Relaxed point defects in Pd2AuBi (Pmma)

Each is one defect in a periodic cell, named by the atoms that it adds and removes. Nearby atoms may have rearranged, and its site needn't be the most stable one. Unless it was free, the lattice is the bulk crystal's, which may come from another functional.

One Pd vacancy (Au16Bi16Pd31), relaxed in r2SCAN+rVV10:
63
Lattice="9.4863 -5.9306 0 -18.9726 0 0 -9.4863 11.8612 -10.2516" pbc="T T T"
Bi -9.476 8.868 -10.24
Bi -4.753 8.868 -10.24
Pd -18.946 11.8 -10.204
Pd -14.256 11.8 -10.204
Au -21.35 7.381 -9.308
Au -11.852 7.381 -9.308
Au -21.343 10.359 -9.335
Au -11.859 10.359 -9.335
Bi -16.601 5.854 -8.574
Pd -7.115 8.862 -8.511
Bi -7.115 5.875 -8.364
Au -16.601 8.933 -8.188
Pd -14.216 4.431 -7.68
Pd -0.013 4.431 -7.68
Pd -9.496 4.452 -7.655
Pd -4.734 4.452 -7.655
Pd -18.938 7.38 -7.693
Pd -14.264 7.38 -7.693
Pd -9.487 7.395 -7.667
Pd -4.743 7.395 -7.667
Pd -11.826 2.939 -6.844
Pd -2.404 2.939 -6.844
Bi -21.321 5.915 -6.819
Bi -11.881 5.915 -6.819
Au 2.372 1.45 -6.001
Au -16.601 4.401 -6.049
Au -7.115 1.359 -5.945
Bi -9.343 3.069 -5.178
Bi -4.886 3.069 -5.178
Pd -14.173 0.041 -5.123
Pd -9.492 -0.003 -5.108
Pd -4.737 -0.003 -5.108
Pd -0.057 0.041 -5.123
Bi -14.196 2.969 -5.108
Bi -0.033 2.969 -5.108
Au -11.718 1.57 -4.211
Au -2.511 1.57 -4.211
Au -21.373 4.479 -4.185
Au -11.83 4.479 -4.185
Bi 2.372 -0.113 -3.578
Bi -7.115 -0.054 -3.359
Pd -16.601 2.934 -3.419
Pd -7.115 2.9 -3.354
Pd -9.488 -1.487 -2.555
Pd -4.741 -1.487 -2.555
Pd 0.01 -1.478 -2.576
Pd 4.733 -1.478 -2.576
Pd -14.192 1.453 -2.604
Pd -0.038 1.453 -2.604
Pd -9.445 1.468 -2.512
Pd -4.784 1.468 -2.512
Pd -11.87 -2.947 -1.715
Pd -2.36 -2.947 -1.715
Bi -11.835 0.028 -1.711
Bi -2.395 0.028 -1.711
Au -7.115 -4.559 -1.063
Au 2.372 -1.52 -0.956
Au -7.115 -1.58 -0.879
Au 2.372 -4.565 -0.812
Bi -9.499 -3.02 -0.035
Bi -4.731 -3.02 -0.035
Pd -14.241 -0.021 -0.015
Pd 0.011 -0.021 -0.015

One Au vacancy (Au15Bi16Pd32), relaxed in r2SCAN+rVV10:
63
Lattice="9.4863 -5.9306 0 -18.9726 0 0 -9.4863 11.8612 -10.2516" pbc="T T T"
Pd -18.959 5.981 -10.205
Pd -14.243 5.981 -10.205
Bi -23.737 8.91 -10.236
Bi -9.465 8.91 -10.236
Au -21.353 7.418 -9.331
Au -11.849 7.418 -9.331
Au -21.359 10.394 -9.313
Au -11.843 10.394 -9.313
Bi -7.115 5.955 -8.565
Pd -16.601 8.947 -8.542
Pd -7.115 8.938 -8.502
Bi -16.601 6.115 -8.314
Pd -18.956 4.481 -7.679
Pd -14.246 4.481 -7.679
Pd -9.481 4.467 -7.698
Pd -4.749 4.467 -7.698
Pd -23.721 7.417 -7.682
Pd -18.979 7.432 -7.667
Pd -14.223 7.432 -7.667
Pd -9.481 7.417 -7.682
Pd -11.849 2.975 -6.845
Pd -2.381 2.975 -6.845
Bi -21.369 5.934 -6.819
Bi -11.834 5.934 -6.819
Au -7.115 4.419 -6.067
Au 2.372 1.472 -6.047
Au -16.601 4.484 -6.023
Bi -9.335 2.836 -5.192
Bi -4.895 2.836 -5.192
Bi -14.21 2.945 -5.121
Bi -0.02 2.945 -5.121
Pd -19.031 5.869 -5.125
Pd -14.171 5.869 -5.125
Pd -9.456 5.887 -5.117
Pd -4.773 5.887 -5.117
Au -11.84 1.431 -4.195
Au -2.389 1.431 -4.195
Au -21.494 4.338 -4.219
Au -11.708 4.338 -4.219
Bi -7.115 0.067 -3.552
Bi 2.372 0.002 -3.385
Pd -16.601 2.976 -3.425
Pd -7.115 3.011 -3.349
Pd -9.532 -1.482 -2.6
Pd -4.697 -1.482 -2.6
Pd -14.227 1.469 -2.567
Pd -9.475 1.455 -2.584
Pd -4.754 1.455 -2.584
Pd -0.002 1.469 -2.567
Pd 0.043 -1.49 -2.506
Pd 4.7 -1.49 -2.506
Pd -11.874 -3.006 -1.714
Pd -2.355 -3.006 -1.714
Bi -11.885 -0.045 -1.721
Bi -2.344 -0.045 -1.721
Au -7.115 -1.405 -1.044
Au -7.115 -4.396 -0.911
Au 2.372 -4.435 -0.95
Au 2.372 -1.36 -0.775
Bi -9.481 -2.933 -0.013
Bi -4.748 -2.933 -0.013
Pd -9.49 0.012 -0.021
Pd -4.74 0.012 -0.021

One Bi vacancy (Au16Bi15Pd32), relaxed in r2SCAN+rVV10:
63
Lattice="9.4863 -5.9306 0 -18.9726 0 0 -9.4863 11.8612 -10.2516" pbc="T T T"
Pd -19.014 5.958 -10.238
Pd -14.188 5.958 -10.238
Au -21.519 7.527 -9.373
Au -11.683 7.527 -9.373
Au -21.342 10.419 -9.343
Au -11.86 10.419 -9.343
Au -16.601 5.839 -8.715
Pd -16.601 8.827 -8.586
Bi -7.115 5.931 -8.525
Pd -7.115 8.896 -8.52
Pd -19.01 7.384 -7.764
Pd -14.192 7.384 -7.764
Pd -9.474 4.445 -7.71
Pd -4.755 4.445 -7.71
Pd -18.967 4.495 -7.733
Pd -14.235 4.495 -7.733
Pd -23.779 7.43 -7.647
Pd -9.423 7.43 -7.647
Pd -11.876 2.993 -6.871
Pd -2.353 2.993 -6.871
Bi -21.388 5.971 -6.868
Bi -11.814 5.971 -6.868
Au -7.115 1.365 -6.267
Au -16.601 4.512 -6.215
Au -7.115 4.387 -6.058
Au 2.372 1.388 -5.904
Bi -9.469 2.907 -5.171
Bi -4.76 2.907 -5.171
Pd -19.005 5.931 -5.16
Pd -14.197 5.931 -5.16
Bi -18.922 2.989 -5.132
Bi -14.28 2.989 -5.132
Pd -9.448 5.88 -5.081
Pd -4.782 5.88 -5.081
Au -11.904 1.481 -4.212
Au -2.325 1.481 -4.212
Au -21.354 4.44 -4.226
Au -11.848 4.44 -4.226
Bi -7.115 -0.05 -3.505
Pd -7.115 2.905 -3.424
Pd -16.601 2.87 -3.309
Bi 2.372 -0.181 -3.189
Pd -9.481 -1.486 -2.572
Pd -4.748 -1.486 -2.572
Pd 0.005 -1.526 -2.554
Pd 4.738 -1.526 -2.554
Pd -9.488 1.454 -2.58
Pd -4.741 1.454 -2.58
Pd -14.259 1.446 -2.543
Pd 0.03 1.446 -2.543
Pd -11.867 -2.973 -1.743
Pd -2.363 -2.973 -1.743
Bi -11.863 -0.001 -1.707
Bi -2.366 -0.001 -1.707
Au 2.372 -4.453 -0.978
Au -7.115 -1.479 -0.935
Au -7.115 -4.606 -0.81
Bi -14.418 -2.805 -0.052
Bi 0.189 -2.805 -0.052
Pd 0.03 -5.9 -0.009
Pd 4.713 -5.9 -0.009
Bi -9.494 -2.98 -0.01
Bi -4.736 -2.98 -0.01
